Relaxed crystal structures

URu3B2 (P6/mmm), relaxed in r2SCAN:
{"group": "P6/mmm", "cell": {"a": 5.472, "c": 2.982}, "sites": [["U", "1a", 0, 0, 0], ["Ru", "3g", 0.5, 0, 0.5], ["B", "2c", "1/3", "2/3", 0]]}

ScCo3B2 (P6/mmm), no spin, relaxed in r2SCAN:
{"group": "P6/mmm", "cell": {"a": 4.879, "c": 2.917}, "sites": [["Sc", "1a", 0, 0, 0], ["Co", "3g", 0.5, 0, 0.5], ["B", "2c", "1/3", "2/3", 0]]}

MgCo3B2 (P6/mmm), relaxed in r2SCAN:
{"group": "P6/mmm", "cell": {"a": 5.042, "c": 2.702}, "sites": [["Mg", "1a", 0, 0, 0], ["Co", "3g", 0.5, 0, 0.5], ["B", "2c", "1/3", "2/3", 0]]}

ScBe3B2 (P6/mmm), relaxed in r2SCAN:
{"group": "P6/mmm", "cell": {"a": 4.45, "c": 3.186}, "sites": [["Sc", "1a", 0, 0, 0], ["Be", "3g", 0.5, 0, 0.5], ["B", "2c", "1/3", "2/3", 0]]}

ScMn3B2 (P6/mmm), relaxed in r2SCAN:
{"group": "P6/mmm", "cell": {"a": 5.13, "c": 3.004}, "sites": [["Sc", "1a", 0, 0, 0], ["Mn", "3g", 0.5, 0, 0.5], ["B", "2c", "1/3", "2/3", 0]]}
